Relaxed structures from a DFT study of the ligand transfer F* + HBr → Br* + HF, which hands Br to a top Al atom (originally bonded to 3 O and 3 F) on fluorinated α-Al2O3(0001), with 15.3 F per nm²

They can include metastable forms and reference structures, such as a clean host or a free molecule. Learned potentials proposed many of the starting structures, and made any amorphous part.

A slab (Al42BrF42HO42), relaxed in r2SCAN+rVV10 with the first 28 atoms held:
128
Lattice="12.5758 0 0 -6.2879 10.891 0 0 0 22.5" pbc="T T F"
F 10.91 0.639 6
F 1.387 1.123 6
F 3.873 1.349 6
F 6.419 2.195 6
F 9.472 2.679 6
F -0.618 2.905 6
F 1.928 3.751 6
F 4.981 4.235 6
F 7.466 4.461 6
F -2.563 5.307 6
F 0.489 5.791 6
F 2.975 6.017 6
F 5.521 6.863 6
F -4.002 7.347 6
F -1.516 7.573 6
F 1.03 8.419 6
F 4.082 8.903 6
F 6.568 9.129 6
F -3.462 9.975 6
F -0.409 10.459 6
F 2.077 10.684 6
Al 5.391 1.038 6.824
Al 0.899 2.593 6.824
Al 8.984 4.149 6.824
Al 4.492 5.705 6.824
Al 0.001 7.261 6.824
Al -4.491 8.817 6.824
Al 3.594 10.373 6.824
Al 2.696 0.519 7.152
Al 10.78 2.074 7.153
Al 6.289 3.63 7.153
Al 1.797 5.186 7.153
Al -2.694 6.742 7.152
Al 5.39 8.298 7.153
Al 0.899 9.854 7.153
O 4.28 0.077 8.065
O 6.778 0.556 8.066
O 9.605 0.924 8.066
O -0.212 1.632 8.066
O 2.287 2.112 8.066
O 5.113 2.48 8.066
O 7.873 3.188 8.066
O 10.371 3.668 8.066
O 0.622 4.036 8.066
O 3.382 4.744 8.066
O 5.88 5.224 8.066
O 8.707 5.592 8.066
O -1.11 6.3 8.066
O 1.388 6.779 8.066
O 4.215 7.147 8.066
O 6.975 7.856 8.066
O -3.103 8.335 8.065
O -0.277 8.703 8.066
O 2.483 9.411 8.065
O 4.982 9.892 8.066
O -4.768 10.259 8.066
Al 0.001 0 8.882
Al 8.086 1.556 8.882
Al 3.594 3.112 8.882
Al -0.897 4.667 8.882
Al 7.187 6.224 8.879
Al 2.695 7.78 8.881
Al -1.796 9.336 8.879
Al 5.392 1.038 9.425
Al 0.899 2.593 9.426
Al 8.983 4.148 9.425
Al 4.492 5.705 9.426
Al 0.001 7.261 9.426
Al -4.491 8.817 9.424
Al 3.594 10.373 9.425
O 8.362 0.113 10.241
O 11.189 0.482 10.242
O 1.112 0.961 10.242
O 3.871 1.669 10.241
O 6.697 2.039 10.242
O 9.197 2.517 10.242
O -0.622 3.225 10.242
O 2.205 3.594 10.242
O 4.706 4.073 10.242
O 7.464 4.78 10.243
O -2.287 5.15 10.242
O 0.213 5.629 10.242
O 2.971 6.336 10.241
O 5.8 6.706 10.242
O 8.3 7.185 10.241
O -1.52 7.892 10.243
O 1.307 8.262 10.241
O 3.807 8.74 10.24
O 6.565 9.447 10.241
O -3.183 9.817 10.24
O -0.683 10.296 10.24
Al 2.697 0.52 11.16
Al 10.78 2.074 11.164
Al 6.288 3.63 11.165
Al 1.797 5.186 11.164
Al -2.694 6.741 11.159
Al 5.388 8.299 11.16
Al 0.901 9.854 11.163
Al 0 0 11.478
Al 8.086 1.556 11.478
Al 3.593 3.111 11.478
Al -0.898 4.668 11.478
Al 7.186 6.221 11.474
Al 2.695 7.779 11.477
Al -1.792 9.338 11.473
F 7.056 0.4 12.31
F 9.601 1.242 12.31
F -0.484 1.469 12.311
F 2.563 1.955 12.309
F 5.108 2.798 12.311
F 7.6 3.025 12.31
F -1.927 3.514 12.31
F 0.617 4.354 12.311
F 3.107 4.58 12.311
F 6.158 5.069 12.311
F 8.7 5.921 12.316
F -1.386 6.139 12.309
F 1.666 6.624 12.31
F 4.213 7.461 12.305
F 6.707 7.694 12.308
F -2.829 8.186 12.312
F -0.281 9.02 12.309
F 2.211 9.248 12.309
F 5.261 9.733 12.31
F -4.769 10.57 12.304
F -2.281 10.804 12.308
H -4.388 8.646 14.095
Br -4.695 9.026 15.428

A slab (Al42BrF41O42), relaxed in r2SCAN+rVV10 with the first 28 atoms held:
126
Lattice="12.5758 0 0 -6.2879 10.891 0 0 0 22.5" pbc="T T F"
F 10.91 0.639 6
F 1.387 1.123 6
F 3.873 1.349 6
F 6.419 2.195 6
F 9.472 2.679 6
F -0.618 2.905 6
F 1.928 3.751 6
F 4.981 4.235 6
F 7.466 4.461 6
F -2.563 5.307 6
F 0.489 5.791 6
F 2.975 6.017 6
F 5.521 6.863 6
F -4.002 7.347 6
F -1.516 7.573 6
F 1.03 8.419 6
F 4.082 8.903 6
F 6.568 9.129 6
F -3.462 9.975 6
F -0.409 10.459 6
F 2.077 10.684 6
Al 5.391 1.038 6.824
Al 0.899 2.593 6.824
Al 8.984 4.149 6.824
Al 4.492 5.705 6.824
Al 0.001 7.261 6.824
Al -4.491 8.817 6.824
Al 3.594 10.373 6.824
Al 6.29 3.63 7.15
Al 1.797 5.186 7.149
Al 2.694 0.518 7.156
Al 10.78 2.075 7.152
Al -2.694 6.744 7.151
Al 5.39 8.3 7.157
Al 0.9 9.853 7.154
O 4.28 0.075 8.064
O 6.783 0.555 8.066
O 9.612 0.921 8.07
O -0.214 1.633 8.07
O 2.287 2.111 8.062
O 5.117 2.478 8.063
O 7.874 3.186 8.062
O 10.37 3.671 8.059
O 0.624 4.037 8.059
O 3.384 4.741 8.06
O 5.881 5.223 8.061
O 8.704 5.593 8.062
O -1.11 6.302 8.061
O 1.386 6.78 8.057
O 4.215 7.149 8.065
O 6.969 7.864 8.077
O -3.107 8.336 8.063
O -0.277 8.704 8.063
O 2.489 9.41 8.07
O 4.986 9.891 8.085
O -4.777 10.255 8.083
Al -0.002 0.011 8.909
Al 8.093 1.556 8.88
Al 3.597 3.108 8.874
Al -0.897 4.671 8.873
Al 7.185 6.224 8.876
Al 2.691 7.772 8.875
Al -1.8 9.333 8.878
Al 5.399 1.034 9.421
Al 0.898 2.599 9.421
Al 8.988 4.152 9.418
Al 4.49 5.699 9.419
Al -0.001 7.265 9.419
Al -4.505 8.822 9.445
Al 3.606 10.366 9.443
O 1.122 0.963 10.232
O 3.879 1.674 10.229
O 6.704 2.032 10.239
O 9.199 2.519 10.229
O -0.627 3.247 10.215
O 2.208 3.593 10.233
O 4.709 4.071 10.236
O 7.468 4.769 10.235
O -2.286 5.163 10.229
O 0.215 5.634 10.23
O 2.957 6.328 10.213
O 5.808 6.689 10.229
O 8.299 7.182 10.239
O -1.52 7.897 10.235
O 1.31 8.261 10.231
O -3.181 9.82 10.237
O -0.678 10.295 10.237
O 8.374 0.108 10.252
O 11.195 0.484 10.277
O 3.818 8.736 10.273
O 6.546 9.449 10.327
Al 2.72 0.532 11.148
Al 1.793 5.18 11.148
Al 10.784 2.108 11.154
Al 6.291 3.619 11.156
Al -2.691 6.749 11.156
Al 5.39 8.241 11.183
Al 0.9 9.849 11.164
Al 0.03 0.059 11.534
Al 8.094 1.555 11.476
Al 3.6 3.122 11.47
Al -0.896 4.686 11.464
Al 7.206 6.189 11.466
Al 2.686 7.757 11.467
Al -1.794 9.339 11.473
F -0.4 1.631 12.24
F 7.073 0.395 12.315
F 9.611 1.3 12.317
F 2.579 1.97 12.301
F 5.111 2.793 12.303
F 7.6 3.022 12.306
F -1.947 3.555 12.291
F 0.614 4.351 12.295
F 3.108 4.587 12.299
F 6.164 5.051 12.304
F 8.721 5.895 12.302
F -1.372 6.157 12.298
F 1.646 6.611 12.294
F 4.196 7.305 12.253
F 6.715 7.635 12.312
F -2.83 8.187 12.303
F -0.285 9.018 12.307
F 2.181 9.206 12.32
F -4.707 10.613 12.305
F -2.249 10.821 12.294
Br 5.08 9.835 13.179
